Relaxed point defects in Ca2SiS4 (Pnma)

Each is one defect in a periodic cell, named by the atoms that it adds and removes. Nearby atoms may have rearranged, and its site needn't be the most stable one. Unless it was free, the lattice is the bulk crystal's, which may come from another functional.

Al in place of one Si atom (AlCa16S32Si7, charge +1), relaxed in r2SCAN:
56
Lattice="0 8.1898 -6.2179 0 8.1898 6.2179 13.5865 0 0" pbc="T T T"
S 9.034 8.546 -4.771
S 12.2 6.342 -4.639
S 2.326 8.694 -3.952
Al 1.057 10.681 -3.906
Ca 6.939 4.134 -3.092
Ca 3.152 5.958 -3.141
Ca 6.774 8.181 -3.099
Ca 6.775 12.287 -3.084
Ca 10.447 10.242 -3.007
Si 12.238 6.243 -2.531
S 1.752 9.597 -2.098
S 11.2 4.546 -1.771
S 0.674 6.134 -1.847
S 11.343 7.922 -1.583
S 11.339 12.596 -1.637
S 8.072 2.047 -1.503
S 8.009 10.227 -1.509
S 4.674 4.395 -1.429
S 7.568 6.187 -1.351
S 4.526 7.752 -1.401
S 4.471 12.652 -1.43
S 7.443 14.351 -1.364
Si 5.465 14.334 -0.551
Si 5.595 6.122 -0.543
Ca 13.473 4.104 -0.213
Ca 3.752 2.169 -0.064
Ca 3.873 10.209 -0.113
Ca 0.041 8.05 0.048
Ca 9.795 14.357 0.068
Ca 9.874 6.166 0.172
Ca 13.397 12.448 0.267
Si 8.052 2.058 0.608
Si 8.08 10.234 0.597
S 6.061 2.044 1.409
S 2.216 4.056 1.382
S 6.109 10.294 1.437
S 9.14 11.91 1.398
S 12.66 2.128 1.519
S 9.028 3.755 1.457
S 9.038 8.543 1.478
S 5.565 6.148 1.563
S 12.356 6.07 1.595
S 2.325 8.54 1.608
S 2.243 11.885 1.564
S 5.517 14.305 1.558
S 12.892 10.16 1.691
Si 1.303 10.191 2.474
Ca 3.086 6.178 3.004
Ca 6.746 8.226 3.16
Ca 10.498 10.218 3.214
Si 12.334 6.081 3.705
S 11.317 7.787 4.498
S 0.722 6.059 4.557
S 1.309 10.203 4.598
S 4.433 7.85 4.887
Ca 13.506 8.232 6.154

Al in place of one Si atom (AlCa32S64Si15, charge -1), relaxed in r2SCAN:
112
Lattice="0 -8.1898 -12.4358 0 8.1898 -12.4358 13.5865 -8.1898 0" pbc="T T T"
Ca 0.008 0.006 -24.817
Ca 3.071 -2.004 -21.892
Ca 10.535 -6.142 -21.677
Ca 6.788 -4.098 -21.741
S 0.712 -2.056 -20.367
S 11.302 -8.559 -20.308
S 8.059 -6.142 -20.16
S 4.516 -3.732 -20.08
S 4.523 -0.357 -20.064
S 1.231 2.047 -20.108
S 7.511 -2.046 -20.015
Si 5.518 -2.047 -19.227
Ca 3.704 -6.143 -18.759
Ca 13.58 -12.28 -18.637
Ca 0.012 0.019 -18.639
Ca 0.012 4.076 -18.638
Ca 9.876 -2.046 -18.525
Si 8.059 -6.142 -18.051
S 6.068 -6.142 -17.263
S 9.06 -7.828 -17.198
S 9.06 -4.456 -17.199
S 5.532 -2.053 -17.114
S 12.319 -10.236 -17.049
S 2.267 -4.455 -16.977
S 12.866 -6.143 -16.871
S 2.27 0.356 -16.915
S 2.27 3.738 -16.914
Si 1.264 -6.143 -16.122
Si 1.267 2.047 -16.083
Ca 3.078 -2.058 -15.623
Ca 6.793 -8.188 -15.527
Ca 6.793 -4.096 -15.527
Ca 6.785 0 -15.53
Ca 10.504 -6.142 -15.412
Si 12.311 -10.237 -14.938
Si 12.312 -2.047 -14.938
S 0.711 -2.047 -14.152
S 0.711 6.141 -14.152
S 11.305 -11.92 -14.098
S 11.31 -8.547 -14.086
S 11.31 -3.737 -14.087
S 11.307 -0.364 -14.097
S 1.248 -6.143 -14.024
S 1.252 2.047 -13.97
S 4.544 -8.546 -13.864
S 8.053 -6.142 -13.94
S 4.544 -3.739 -13.864
S 4.525 -0.363 -13.852
S 8.04 2.048 -13.941
S 4.525 4.457 -13.852
S 7.523 -10.24 -13.81
S 7.523 -2.045 -13.81
Si 5.533 -10.233 -13.011
Si 5.533 -2.053 -13.011
Ca 3.656 -6.143 -12.478
Ca 3.704 2.047 -12.528
Ca 0.007 -4.102 -12.383
Ca 0 -0.011 -12.413
Ca 0 4.106 -12.414
Ca 9.875 -10.244 -12.31
Ca 9.875 -2.04 -12.31
Si 8.057 -6.142 -11.827
Si 8.045 2.047 -11.828
S 9.035 -12.638 -10.987
S 9.058 -7.831 -10.982
S 6.072 -6.143 -11.043
S 9.057 -4.453 -10.981
S 9.035 0.354 -10.987
S 6.056 2.047 -11.033
S 5.559 -10.248 -10.901
S 5.559 -2.037 -10.901
S 12.76 -14.332 -10.788
S 12.306 -10.215 -10.822
S 2.292 -7.919 -10.819
S 2.292 -4.365 -10.82
S 12.306 -2.07 -10.822
S 12.862 -6.142 -10.692
S 2.27 0.36 -10.744
S 2.27 3.734 -10.744
Al 1.251 -6.142 -9.889
Si 1.266 2.048 -9.903
Ca 3.071 -2.091 -9.457
Ca 6.777 -8.189 -9.312
Ca 6.777 -4.096 -9.312
Ca 6.788 0.003 -9.305
Ca 10.5 -6.142 -9.203
Si 12.308 -10.23 -8.713
Si 12.309 -2.055 -8.713
S 11.302 -11.916 -7.872
S 11.305 -8.538 -7.864
S 11.305 -3.747 -7.864
S 0.712 -2.039 -7.931
S 1.25 2.047 -7.791
S 8.051 -6.142 -7.723
S 4.523 -3.737 -7.628
S 7.511 -2.049 -7.579
S 4.516 -0.363 -7.645
Si 5.518 -2.047 -6.791
Ca 3.656 -6.143 -6.303
Ca 13.579 -8.195 -6.202
Ca 9.876 -2.048 -6.089
Si 8.056 -6.142 -5.611
S 9.059 -7.828 -4.759
S 6.067 -6.142 -4.822
S 9.059 -4.456 -4.76
S 5.533 -2.042 -4.678
S 12.319 -10.238 -4.613
S 12.858 -6.143 -4.482
S 2.266 0.359 -4.542
Ca 3.078 -2.037 -3.188
Ca 6.785 -4.095 -3.095
Ca 10.51 -6.142 -2.964
